Relaxed point defects in Ge3Si (P-4m2)

Each is one defect in a periodic cell, named by the atoms that it adds and removes. Nearby atoms may have rearranged, and its site needn't be the most stable one. Unless it was free, the lattice is the bulk crystal's, which may come from another functional.

Ir in place of one Si atom (Ge36IrSi11, charge -1), relaxed in r2SCAN:
48
Lattice="-3.9667 -7.9333 -5.6037 3.9667 -7.9333 5.6037 -7.9333 3.9667 5.6037" pbc="T T T"
Ge -3.992 -7.908 -5.562
Si -6.115 -5.946 -2.782
Ge -1.981 -7.811 -1.554
Ge -2.002 -4.1 -1.549
Ge -1.982 -11.895 -1.421
Ge -5.957 -7.933 -1.441
Ge -5.981 -3.955 -1.426
Ge -0.018 -11.932 0.045
Ge -7.92 -7.937 0.021
Ge -3.938 -7.918 -0.041
Ge -3.942 -3.984 -0.044
Ge -7.922 -3.926 0.071
Ge -3.991 -9.903 1.42
Ge -0.04 -9.909 1.403
Ge -7.893 -5.954 1.447
Ge -3.968 -5.951 1.421
Ge 0 -5.954 1.408
Ge -3.859 -1.992 1.401
Ge 0.043 -1.996 1.395
Ge -0.141 -13.892 1.593
Ge -7.779 -1.977 1.594
Ir -9.911 -1.982 2.594
Si -5.951 -9.911 2.831
Si -2.009 -9.912 2.794
Si 1.932 -9.939 2.782
Si -5.924 -5.963 2.84
Si 1.965 -5.953 2.799
Si -9.891 -5.934 2.776
Si -1.976 -5.949 2.79
Si -5.768 -1.986 2.812
Si -1.918 -1.981 2.786
Ge -5.954 -11.878 4.23
Ge -5.94 -7.948 4.228
Ge -1.993 -7.931 4.162
Ge 1.971 -7.943 4.182
Ge -5.922 -3.962 4.178
Ge -1.979 -3.965 4.155
Ge -5.93 -0.008 4.181
Ge -7.968 -3.955 5.545
Ge -7.969 -0.018 5.543
Ge -0.015 -7.927 5.611
Ge -3.954 -3.97 5.624
Ge -0.015 -3.963 5.611
Ge -3.939 -7.963 5.669
Ge -0.111 -5.945 7.047
Ge -4.001 -5.948 7.058
Ge -3.969 -1.984 7.056
Si -2.046 -5.936 8.457

Ir in place of one Si atom (Ge36IrSi11, charge +1), relaxed in r2SCAN:
48
Lattice="-3.9667 -7.9333 -5.6037 3.9667 -7.9333 5.6037 -7.9333 3.9667 5.6037" pbc="T T T"
Si -5.938 -5.932 -2.787
Ir -1.977 -5.93 -2.749
Ge -1.992 -7.958 -1.454
Ge -1.978 -11.9 -1.423
Ge -5.948 -7.919 -1.446
Ge -5.965 -3.935 -1.43
Ge -1.993 -3.918 -1.446
Ge -3.967 -11.887 -0.007
Ge -3.975 -7.922 -0.007
Ge -7.96 -3.962 -0.004
Ge -3.98 -3.958 -0.007
Ge -3.967 -9.915 1.424
Ge -0.003 -9.905 1.428
Ge -7.927 -5.949 1.406
Ge -3.962 -5.94 1.419
Ge -0.008 -5.94 1.416
Ge -7.988 -1.964 1.446
Ge -3.979 -1.964 1.422
Ge -0.014 -1.967 1.42
Ge 0.059 -13.866 1.463
Si -5.954 -9.906 2.788
Si -1.987 -9.896 2.796
Si -9.914 -5.962 2.75
Si -5.95 -5.934 2.782
Si -1.984 -5.93 2.794
Si -5.965 -1.978 2.812
Si -1.989 -1.968 2.795
Ge -5.952 -11.891 4.149
Ge -5.943 -7.919 4.143
Ge -1.98 -7.918 4.159
Ge 1.983 -7.903 4.183
Ge -5.941 -3.965 4.159
Ge -1.976 -3.951 4.154
Ge -5.941 0.015 4.155
Ge -7.916 -11.901 5.592
Ge -7.905 -7.9 5.588
Ge -3.977 -7.908 5.587
Ge -0.003 -7.923 5.599
Ge -7.933 -3.955 5.575
Ge -3.958 -3.955 5.588
Ge -7.927 0.01 5.574
Ge -3.963 0.001 5.587
Ge -3.95 -5.935 7.015
Ge 0.016 -5.938 7.018
Ge -3.966 -1.978 7.017
Si -5.938 -5.912 8.365
Si -1.967 -5.944 8.392
Si -5.952 -1.967 8.376

Ir in place of one Si atom (Ge36IrSi11, charge -3, atomic moments summing to 1.1 μB), relaxed in r2SCAN:
48
Lattice="-3.9667 -7.9333 -5.6037 3.9667 -7.9333 5.6037 -7.9333 3.9667 5.6037" pbc="T T T"
Si -1.97 -9.884 -2.764
Si -6.035 -5.962 -2.834
Ge -1.991 -11.891 -1.45
Ge -1.966 -7.804 -1.54
Ge -1.982 -4.099 -1.542
Ge -5.952 -3.989 -1.451
Ge -5.941 -7.921 -1.435
Ge -0.042 -11.951 0.033
Ge -7.924 -7.915 0.023
Ge -3.914 -7.944 -0.028
Ge -0.047 -7.949 -0.026
Ge -3.922 -3.965 -0.037
Ge -0.052 -3.935 -0.024
Ge -7.895 -3.926 0.052
Ge -3.997 -9.917 1.437
Ge -0.021 -9.937 1.417
Ge -3.967 -5.95 1.409
Ge 0.021 -5.939 1.377
Ge -3.898 -1.985 1.429
Ge 0.055 -1.965 1.431
Ge -0.058 -13.906 1.519
Ge -7.917 -5.936 1.467
Ge -7.836 -1.975 1.536
Ir -9.903 -1.984 2.628
Si -5.955 -9.924 2.847
Si -1.997 -9.93 2.795
Si 1.915 -9.95 2.834
Si -5.922 -5.957 2.842
Si -1.955 -5.939 2.766
Si 1.965 -5.949 2.794
Si -5.837 -1.967 2.806
Si -1.931 -1.965 2.794
Ge -1.99 -7.918 4.132
Ge 1.96 -7.945 4.145
Ge -5.962 -11.897 4.242
Ge -5.952 -7.943 4.229
Ge -5.945 -3.951 4.181
Ge -1.98 -3.963 4.155
Ge -5.956 0.003 4.195
Ge -3.93 -7.965 5.649
Ge -0.016 -7.931 5.602
Ge 3.914 -7.907 5.63
Ge -3.964 -3.981 5.629
Ge -0.01 -3.974 5.613
Ge -4.026 -5.964 7.073
Ge -0.093 -5.959 7.053
Ge -3.964 -1.979 7.051
Si -2.043 -5.938 8.452

Ir in place of one Si atom (Ge36IrSi11, charge -2, atomic moments summing to 0.6 μB), relaxed in r2SCAN:
48
Lattice="-3.9667 -7.9333 -5.6037 3.9667 -7.9333 5.6037 -7.9333 3.9667 5.6037" pbc="T T T"
Si -6.063 -5.955 -2.806
Ge -1.972 -7.751 -1.495
Ge -1.996 -4.143 -1.505
Ge -1.994 -11.858 -1.446
Ge -5.952 -7.92 -1.423
Ge -5.958 -3.975 -1.432
Ge -0.035 -15.834 0.03
Ge -3.977 -11.893 0.014
Ge -0.043 -11.926 0.027
Ge -7.93 -7.916 0.032
Ge -3.933 -7.929 -0.009
Ge -0.031 -7.926 -0.012
Ge -3.939 -3.972 -0.013
Ge -0.04 -3.953 -0.024
Ge -7.903 -3.918 0.053
Ge -3.991 -9.91 1.444
Ge -0.018 -9.924 1.41
Ge -3.977 -5.948 1.438
Ge 0.018 -5.937 1.415
Ge -3.888 -1.977 1.432
Ge 0.041 -1.965 1.416
Ge -0.108 -13.877 1.528
Ge -7.908 -5.928 1.46
Ge -7.825 -1.958 1.544
Ir -9.922 -1.981 2.604
Si 1.939 -9.984 2.807
Si -5.951 -9.918 2.847
Si -1.992 -9.922 2.801
Si -9.902 -5.873 2.81
Si -1.967 -5.933 2.788
Si 1.967 -5.942 2.814
Si -5.826 -1.969 2.811
Si -1.929 -1.966 2.803
Si -5.932 -5.954 2.853
Ge -1.982 -7.917 4.145
Ge -5.955 -11.89 4.235
Ge 1.978 -7.961 4.167
Ge -5.949 -7.943 4.232
Ge -1.982 -3.958 4.168
Ge -5.941 -3.948 4.187
Ge -5.948 0.005 4.193
Ge -3.925 -7.956 5.639
Ge -0.009 -7.929 5.61
Ge -3.966 -3.964 5.632
Ge -4.005 -5.957 7.057
Ge -0.09 -5.948 7.052
Ge -3.967 -1.974 7.063
Si -2.041 -5.936 8.449

Ir in place of one Si atom (Ge72IrSi23, atomic moments summing to 0.6 μB), relaxed in r2SCAN:
96
Lattice="7.9333 0 -11.2073 3.9667 11.9 -5.6037 7.9333 3.9667 11.2073" pbc="T T T"
Si 9.922 9.917 -14.015
Ge 13.914 11.864 -12.72
Ge 9.918 7.936 -12.646
Ge 9.921 11.904 -12.644
Ge 7.948 3.967 -11.197
Ge 11.898 7.926 -11.214
Ge 11.927 11.916 -11.247
Ge 11.892 5.945 -9.774
Ge 7.93 5.972 -9.785
Ge 7.936 9.93 -9.783
Ge 11.915 9.92 -9.799
Ge 15.867 13.893 -9.794
Ge 8.016 1.997 -9.722
Si 5.975 1.987 -8.4
Si 9.906 6.001 -8.419
Si 9.927 9.94 -8.429
Si 13.884 9.91 -8.416
Si 13.89 13.876 -8.416
Ir 9.944 2.003 -8.335
Ge 9.868 4.018 -7.075
Ge 9.921 7.965 -7.05
Ge 9.929 11.906 -7.056
Ge 5.944 3.973 -7.036
Ge 5.953 7.937 -7.043
Ge 13.879 7.927 -7.047
Ge 5.955 11.901 -7.042
Ge 13.889 11.898 -7.044
Ge 7.917 3.979 -5.599
Ge 11.872 3.966 -5.634
Ge 7.939 7.927 -5.614
Ge 11.897 7.933 -5.613
Ge 7.942 11.89 -5.619
Ge 11.904 11.894 -5.615
Ge 15.87 11.9 -5.611
Ge 3.965 1.993 -4.178
Ge 7.947 1.986 -4.19
Ge 7.927 5.949 -4.164
Ge 3.966 5.96 -4.175
Ge 11.894 5.952 -4.18
Ge 3.974 9.923 -4.174
Ge 7.939 9.906 -4.18
Ge 11.905 9.915 -4.173
Ge 15.869 9.92 -4.178
Ge 11.889 13.88 -4.18
Ge 15.869 13.888 -4.177
Si 5.955 1.98 -2.818
Si 5.939 5.927 -2.795
Si 9.917 5.94 -2.806
Si 13.882 5.944 -2.808
Si 5.957 9.861 -2.813
Si 9.92 9.905 -2.809
Si 13.892 9.912 -2.804
Si 9.9 13.87 -2.801
Si 13.879 13.881 -2.813
Ge 5.943 3.944 -1.428
Ge 1.981 3.969 -1.44
Ge 9.917 3.959 -1.436
Ge 13.895 3.971 -1.429
Ge 5.946 7.895 -1.426
Ge 9.92 7.926 -1.435
Ge 13.886 7.928 -1.429
Ge 9.927 11.892 -1.435
Ge 13.885 11.905 -1.441
Ge 0.023 0.016 0.014
Ge 3.941 3.947 0.018
Ge 7.93 3.959 -0.005
Ge 11.906 3.967 -0.007
Ge 7.935 7.922 -0.006
Ge 11.903 7.933 -0.001
Ge 7.939 11.898 -0.018
Ge 11.907 11.9 -0.006
Ge 15.867 11.914 -0.013
Ge 7.939 5.946 1.429
Ge 11.917 5.955 1.427
Ge 7.933 9.913 1.425
Ge 11.903 9.923 1.429
Ge 11.901 13.887 1.425
Ge 3.91 1.935 1.455
Si 5.949 5.939 2.792
Si 9.926 5.944 2.796
Si 9.918 9.915 2.793
Si 13.883 9.918 2.795
Si 9.919 13.885 2.792
Si 13.886 13.885 2.792
Ge 5.937 3.961 4.165
Ge 9.914 3.965 4.165
Ge 9.912 7.932 4.166
Ge 9.919 11.904 4.163
Ge 7.927 3.965 5.593
Ge 11.899 3.974 5.594
Ge 7.927 7.932 5.594
Ge 11.893 7.942 5.599
Ge 11.903 11.907 5.595
Ge 7.93 5.953 7.029
Si 9.915 5.947 8.398
Si 9.916 9.917 8.399
